Relaxed point defects in Zn3In3Al4SnSbN12 (P1)

Each is one defect in a periodic cell, named by the atoms that it adds and removes. Nearby atoms may have rearranged, and its site needn't be the most stable one. Unless it was free, the lattice is the bulk crystal's, which may come from another functional.

One N vacancy (Al16In12N47Sb4Sn4Zn12, charge +3), relaxed in r2SCAN:
95
Lattice="0.007 -0.0091 -10.6889 -4.946 8.535 -5.3339 8.3632 8.5566 -5.3426" pbc="T T T"
N 1.635 14.17 -19.353
Al 0.089 13.237 -18.741
Zn 3.383 13.278 -18.734
N 1.565 10.545 -16.805
N 0.091 13.164 -16.793
N 3.364 13.437 -16.638
N -1.425 10.368 -16.54
N 5.234 10.373 -16.525
Al -1.557 8.565 -15.996
In 1.693 8.577 -16.028
Al 5.04 8.552 -16.008
In 8.273 8.591 -16.008
Al 0.096 11.383 -16.021
In 3.387 11.371 -16.036
Sb 1.639 14.207 -16.02
N -1.58 8.492 -14.146
N 5.052 8.484 -14.148
N 0.227 11.484 -14.113
N -3.19 5.566 -13.953
N -0.072 5.631 -13.988
N 3.462 5.567 -13.972
N 1.575 14.205 -14.017
N 1.7 8.63 -13.867
N 3.273 11.328 -13.898
Al -1.609 4.681 -13.422
Zn 1.716 4.731 -13.378
Sn -3.224 7.549 -13.407
Sn 3.406 7.529 -13.36
Zn 0.045 7.583 -13.368
Zn 6.657 7.569 -13.382
In -1.521 10.472 -13.352
Al 1.688 10.471 -13.35
Al 0.036 13.242 -13.394
In 5.118 10.446 -13.344
Zn 3.01 13.108 -13.251
N -0.132 1.998 -11.465
N 1.578 10.558 -11.468
N -1.618 4.61 -11.447
N 0.091 13.17 -11.449
N 3.374 13.462 -11.35
N 1.667 4.891 -11.341
N -0.124 7.547 -11.314
N 6.522 7.557 -11.325
N -3.137 7.66 -11.304
N 3.517 7.662 -11.298
N -1.426 10.364 -11.177
N 5.225 10.379 -11.183
Zn -3.262 5.695 -11.112
Al -1.62 2.818 -10.692
In 1.689 2.851 -10.666
Sb -0.03 5.659 -10.702
Zn 3.389 5.713 -10.663
Al -1.595 8.547 -10.691
In 1.686 8.582 -10.69
Al 5.039 8.555 -10.666
In 8.308 8.578 -10.73
Al 0.096 11.384 -10.688
Sb 1.641 14.215 -10.658
In 3.39 11.385 -10.64
N -1.457 2.865 -8.783
N -1.583 8.464 -8.809
N 5.037 8.497 -8.808
N 0.24 11.488 -8.782
N -0.096 5.667 -8.695
N 3.441 5.596 -8.637
N 8.281 8.684 -8.551
N -0.011 0.051 -8.521
N 1.544 2.807 -8.525
N 1.686 8.652 -8.525
N 3.266 11.36 -8.516
Al 0.032 1.868 -8.007
Zn 1.755 4.745 -8.027
Zn 0.057 7.588 -8.014
Sn 3.394 7.556 -8.014
Zn 6.626 7.593 -8.026
In -1.496 10.535 -8.017
Al 1.7 10.506 -7.998
In 5.113 10.463 -8.011
Al -1.134 4.418 -7.895
Sn -3.274 7.894 -7.922
N -0.141 2.006 -6.134
N -1.585 4.616 -6.101
N 1.656 4.907 -5.997
N -0.124 7.557 -5.973
N 6.516 7.564 -5.982
N 3.514 7.665 -5.951
N -3.144 7.667 -5.919
Al -1.625 2.808 -5.323
In 1.684 2.856 -5.333
Zn -3.262 5.668 -5.313
Sb -0.013 5.691 -5.285
Zn 3.394 5.712 -5.304
N -1.498 2.941 -3.434
N 1.558 2.787 -3.197
Al -0.033 2.021 -2.655

One N vacancy (Al16In12N47Sb4Sn4Zn12, charge +1), loosely relaxed in r2SCAN:
95
Lattice="0.007 -0.0091 -10.6889 -4.946 8.535 -5.3339 8.3632 8.5566 -5.3426" pbc="T T T"
N 1.621 14.17 -19.345
Al 0.073 13.221 -18.739
Zn 3.395 13.289 -18.715
N 1.571 10.553 -16.797
N 0.09 13.167 -16.788
N 3.374 13.458 -16.641
N -1.423 10.361 -16.538
N 5.23 10.381 -16.525
In 1.683 8.578 -16.026
Al 5.056 8.558 -16.005
Al 0.085 11.379 -16.026
In 3.39 11.394 -16.024
Sb 1.645 14.215 -16.019
N -1.597 8.476 -14.174
N 5.051 8.497 -14.143
N 0.225 11.486 -14.115
N -0.08 5.632 -13.995
N 3.458 5.581 -13.965
N 1.58 14.203 -14.017
N -3.195 5.557 -13.949
N 1.706 8.653 -13.86
N 3.277 11.382 -13.878
Al -1.619 4.68 -13.405
Zn 1.709 4.725 -13.381
Sn -3.245 7.543 -13.399
Sn 3.408 7.54 -13.356
Zn 0.029 7.592 -13.385
Zn 6.683 7.591 -13.395
In -1.526 10.449 -13.367
Al 0.054 13.242 -13.39
Al 1.698 10.509 -13.342
In 5.115 10.465 -13.347
Zn 3.179 13.245 -13.292
N -0.136 2.009 -11.467
N 1.576 10.564 -11.456
N -1.633 4.629 -11.422
N 0.088 13.172 -11.441
N 1.67 4.899 -11.338
N -0.121 7.553 -11.324
N 6.532 7.568 -11.329
N -3.132 7.68 -11.326
N 3.521 7.671 -11.292
N 3.37 13.463 -11.323
N -1.424 10.364 -11.189
N 5.225 10.389 -11.18
Zn -3.266 5.74 -10.858
Al -1.616 2.824 -10.689
In 1.691 2.845 -10.677
Sb -0.027 5.666 -10.692
Zn 3.39 5.714 -10.651
Al -1.6 8.548 -10.656
In 1.679 8.584 -10.685
Al 5.049 8.563 -10.664
In 8.332 8.586 -10.659
Al 0.085 11.383 -10.673
Sb 1.644 14.22 -10.654
In 3.389 11.404 -10.637
N -1.478 2.915 -8.777
N -1.64 8.43 -8.804
N 5.042 8.498 -8.804
N 0.206 11.47 -8.766
N -0.065 5.651 -8.687
N -0.01 0.078 -8.573
N 3.448 5.594 -8.624
N 1.554 2.805 -8.536
N 1.689 8.652 -8.518
N 3.26 11.362 -8.508
Sn -3.271 7.318 -8.089
Al 0.018 1.905 -8.014
Al -1.343 4.559 -7.956
Zn 1.733 4.738 -8.026
Zn 0.013 7.604 -8.035
Sn 3.399 7.556 -8.01
Zn 6.677 7.616 -8.043
In -1.561 10.413 -8.027
Al 1.686 10.512 -7.996
In 5.122 10.472 -8.015
N -0.142 1.993 -6.133
N -1.593 4.617 -6.097
N 1.664 4.909 -5.99
N -3.123 7.627 -5.992
N -0.113 7.552 -5.976
N 6.521 7.567 -5.979
N 3.518 7.677 -5.945
Al -1.611 8.543 -5.355
Al -1.612 2.817 -5.325
In 1.683 2.852 -5.333
Zn -3.263 5.713 -5.291
Sb -0.022 5.679 -5.299
Zn 3.391 5.716 -5.301
N -1.48 2.931 -3.424
N 0.003 0.082 -3.161
N 1.554 2.809 -3.203
Al 0.006 1.946 -2.663
In -0.01 0.016 -0.072

One N vacancy (Al16In12N47Sb4Sn4Zn12, charge -1), loosely relaxed in r2SCAN:
95
Lattice="0.007 -0.0091 -10.6889 -4.946 8.535 -5.3339 8.3632 8.5566 -5.3426" pbc="T T T"
N 1.646 14.14 -19.374
N 5.225 13.973 -19.328
Al 0.101 13.222 -18.744
Zn 3.441 13.254 -18.725
N 1.56 10.535 -16.801
N 0.101 13.155 -16.79
N 3.387 13.436 -16.671
N -1.434 10.353 -16.506
N 5.236 10.376 -16.545
Al -1.666 8.524 -15.955
In 1.66 8.56 -16.024
Al 5.084 8.551 -16.012
Al 0.082 11.368 -16.013
In 3.391 11.385 -16.025
Sb 1.677 14.198 -16.014
In 8.251 8.749 -15.702
N -1.692 8.404 -14.096
N 5.098 8.464 -14.137
N 0.208 11.458 -14.104
N -0.048 5.616 -14.007
N 3.478 5.573 -13.965
N 1.619 14.178 -14.011
N 1.687 8.625 -13.857
N 3.262 11.334 -13.886
Al -1.576 4.643 -13.417
Zn 1.711 4.728 -13.385
Sn 3.415 7.54 -13.363
Zn 6.731 7.513 -13.39
Zn -0.027 7.565 -13.366
In -1.56 10.39 -13.363
In 5.136 10.469 -13.391
Al 0.079 13.228 -13.396
Zn 3.4 13.279 -13.373
Sn -3.429 7.387 -13.298
Al 1.697 10.492 -13.345
N -0.138 2.069 -11.54
N -1.609 4.634 -11.465
N 1.576 10.544 -11.457
N 0.094 13.163 -11.448
N 1.68 4.92 -11.341
N -0.096 7.56 -11.3
N 6.547 7.56 -11.348
N 3.538 7.665 -11.296
N 3.374 13.437 -11.34
N -3.061 7.604 -11.195
N -1.42 10.357 -11.18
N 5.229 10.376 -11.213
Al -1.614 2.855 -10.722
In 1.669 2.853 -10.704
Sb -0.042 5.662 -10.679
In -4.917 8.535 -10.727
In 1.696 8.57 -10.676
Al 5.07 8.559 -10.678
Al 0.092 11.378 -10.682
In 3.398 11.403 -10.664
Sb 1.677 14.219 -10.691
Zn -3.247 5.683 -10.608
Zn 3.404 5.702 -10.65
Al -1.58 8.536 -10.616
N -1.557 3.055 -8.816
N 5.068 8.488 -8.815
N 0.229 11.472 -8.771
N -0.085 5.654 -8.672
N -1.609 8.485 -8.744
N 1.571 2.844 -8.555
N -3.232 5.622 -8.575
N 3.466 5.593 -8.62
N 1.701 8.633 -8.505
N 3.267 11.319 -8.529
Al -0.066 2.128 -8.123
Al -1.658 4.776 -8.05
Zn 1.697 4.784 -8.036
Zn 0.017 7.587 -8.013
Sn 3.426 7.554 -8.007
Zn 6.708 7.607 -8.024
In -1.532 10.464 -8.001
Al 1.699 10.493 -7.997
In 5.154 10.479 -8.041
Sn -3.302 7.586 -7.95
N -0.155 1.971 -6.242
N -1.609 4.627 -6.118
N 1.663 4.916 -5.995
N 6.554 7.574 -5.982
N -0.165 7.555 -5.948
N -3.243 7.708 -5.882
N 3.523 7.678 -5.935
Al -1.614 2.828 -5.388
In 1.673 2.842 -5.38
Zn -3.283 5.724 -5.274
Sb -0.053 5.658 -5.317
Zn 3.399 5.699 -5.305
N -1.449 2.904 -3.491
N -0.029 0.12 -3.238
N 1.572 2.807 -3.243
Al 0.007 1.955 -2.701

One N vacancy (Al16In12N47Sb4Sn4Zn12, atomic moments summing to 0.6 μB), loosely relaxed in r2SCAN:
95
Lattice="0.007 -0.0091 -10.6889 -4.946 8.535 -5.3339 8.3632 8.5566 -5.3426" pbc="T T T"
N 1.642 14.143 -19.371
Al 0.094 13.217 -18.744
Zn 3.434 13.264 -18.722
N 1.568 10.539 -16.806
N 0.102 13.16 -16.792
N 3.385 13.444 -16.675
N -1.424 10.356 -16.518
N 5.234 10.375 -16.539
Al -1.628 8.532 -15.98
In 1.673 8.562 -16.036
Al 5.075 8.553 -16.018
Al 0.09 11.371 -16.019
In 3.392 11.39 -16.023
Sb 1.676 14.195 -16.014
In 8.295 8.652 -15.75
N -1.642 8.433 -14.121
N 5.073 8.482 -14.146
N 0.213 11.465 -14.112
N -3.153 5.47 -13.975
N -0.057 5.616 -14.015
N 3.475 5.572 -13.968
N 1.619 14.183 -14.014
N 1.691 8.631 -13.866
N 3.261 11.344 -13.885
Al -1.588 4.659 -13.405
Zn 1.707 4.733 -13.382
Sn -3.353 7.454 -13.362
Sn 3.399 7.536 -13.365
Zn 6.619 7.494 -13.382
Zn 0 7.562 -13.374
In -1.544 10.415 -13.36
In 5.119 10.474 -13.371
Al 0.081 13.23 -13.4
Zn 3.397 13.285 -13.375
Al 1.697 10.497 -13.349
N -0.139 2.002 -11.474
N -1.604 4.621 -11.457
N 1.572 10.542 -11.463
N 0.093 13.162 -11.451
N 6.55 7.562 -11.356
N 1.676 4.913 -11.339
N -3.1 7.629 -11.265
N -0.11 7.55 -11.309
N 3.536 7.665 -11.3
N 3.375 13.442 -11.338
N -1.426 10.363 -11.182
N 5.23 10.379 -11.198
Al -1.618 2.842 -10.707
In 1.681 2.85 -10.714
Sb -0.04 5.657 -10.675
Zn 3.404 5.701 -10.652
In 1.688 8.569 -10.683
Al 5.065 8.56 -10.675
Al 0.092 11.377 -10.684
In 3.388 11.401 -10.665
Sb 1.67 14.205 -10.689
Zn -3.252 5.694 -10.633
Al -1.595 8.538 -10.648
N -1.543 3.021 -8.797
N -1.619 8.474 -8.779
N 5.066 8.483 -8.813
N 0.227 11.47 -8.775
N -0.086 5.639 -8.67
N 1.573 2.827 -8.566
N -3.228 5.615 -8.598
N 3.463 5.586 -8.623
N 1.698 8.635 -8.515
N 3.267 11.332 -8.532
Al -1.662 4.767 -8.05
Al -0.047 2.216 -8.024
Zn 1.704 4.781 -8.036
Sn 3.417 7.549 -8.015
Sn -3.291 7.572 -7.963
Zn 0.017 7.583 -8.032
Zn 6.7 7.6 -8.021
In -1.524 10.451 -8.01
Al 1.701 10.497 -8.002
In 5.136 10.471 -8.032
N -0.147 1.991 -6.183
N -1.613 4.624 -6.112
N 1.662 4.903 -5.994
N -0.146 7.551 -5.968
N 6.555 7.57 -5.97
N -3.197 7.692 -5.898
N 3.527 7.671 -5.945
In 0.008 0.013 -5.369
Al -1.624 2.836 -5.353
In 1.686 2.851 -5.325
Zn -3.275 5.71 -5.286
Sb -0.049 5.659 -5.324
Zn 3.398 5.701 -5.309
N -1.46 2.91 -3.454
N -0.028 0.109 -3.22
N 1.561 2.797 -3.193
Al -0.005 1.94 -2.664

One N vacancy (Al16In12N47Sb4Sn4Zn12, charge +2, atomic moments summing to 0.6 μB), loosely relaxed in r2SCAN:
95
Lattice="0.007 -0.0091 -10.6889 -4.946 8.535 -5.3339 8.3632 8.5566 -5.3426" pbc="T T T"
N 1.627 14.172 -19.349
Al 0.079 13.23 -18.742
Zn 3.389 13.287 -18.727
N 1.569 10.553 -16.803
N 0.09 13.169 -16.793
N 3.372 13.452 -16.638
N -1.423 10.37 -16.543
N 5.233 10.382 -16.526
Al -1.582 8.553 -16.031
In 1.688 8.581 -16.031
Al 5.05 8.561 -16.008
Al 0.09 11.384 -16.026
In 3.389 11.386 -16.032
Sb 1.641 14.214 -16.022
N -1.585 8.488 -14.169
N 5.053 8.495 -14.147
N 0.228 11.489 -14.116
N -0.075 5.636 -13.993
N 3.461 5.579 -13.972
N 1.573 14.212 -14.019
N -3.191 5.562 -13.949
N 1.705 8.646 -13.867
N 3.276 11.362 -13.888
Al -1.61 4.679 -13.417
Zn 1.716 4.735 -13.383
Sn 3.409 7.539 -13.361
Sn -3.233 7.553 -13.415
Zn 0.037 7.593 -13.38
Zn 6.674 7.585 -13.392
In -1.521 10.462 -13.365
Al 0.043 13.245 -13.395
Al 1.693 10.494 -13.348
In 5.116 10.458 -13.345
Zn 3.074 13.176 -13.26
N -0.131 2.011 -11.467
N 1.577 10.566 -11.464
N -1.621 4.623 -11.438
N 0.09 13.175 -11.447
N 1.671 4.899 -11.343
N -0.122 7.555 -11.323
N 6.531 7.566 -11.33
N -3.133 7.68 -11.327
N 3.521 7.671 -11.298
N 3.372 13.466 -11.33
N -1.424 10.368 -11.188
N 5.228 10.388 -11.182
Zn -3.258 5.728 -11.025
Al -1.616 2.824 -10.694
In 1.693 2.851 -10.674
Sb -0.026 5.668 -10.703
Zn 3.391 5.719 -10.66
Al -1.597 8.553 -10.675
In 1.685 8.587 -10.691
Al 5.046 8.562 -10.667
In 8.323 8.587 -10.689
Al 0.089 11.387 -10.681
Sb 1.64 14.225 -10.655
In 3.39 11.395 -10.638
N -1.465 2.889 -8.782
N -1.619 8.454 -8.809
N 5.039 8.502 -8.809
N 0.215 11.478 -8.774
N -0.079 5.664 -8.695
N -0.01 0.066 -8.56
N 3.444 5.6 -8.634
N 1.551 2.809 -8.532
N 1.688 8.656 -8.525
N 3.262 11.364 -8.511
Al 0.028 1.883 -8.015
Zn 1.748 4.743 -8.029
Sn -3.279 7.541 -8.024
Zn 0.031 7.605 -8.033
Sn 3.395 7.56 -8.015
Zn 6.657 7.616 -8.039
In -1.543 10.464 -8.025
Al 1.689 10.512 -7.999
In 5.119 10.472 -8.014
Al -1.214 4.476 -7.919
N -0.14 2 -6.138
N -1.586 4.619 -6.099
N 1.661 4.912 -5.997
N -0.117 7.558 -5.981
N 6.518 7.571 -5.983
N -3.131 7.651 -5.953
N 3.517 7.676 -5.951
In 8.318 8.589 -5.382
Al -1.614 2.814 -5.324
In 1.685 2.859 -5.337
Zn -3.261 5.7 -5.301
Sb -0.014 5.69 -5.293
Zn 3.392 5.72 -5.306
N -1.484 2.935 -3.43
N -0.032 0.113 -3.183
N 1.556 2.811 -3.208
Al -0.004 1.982 -2.66
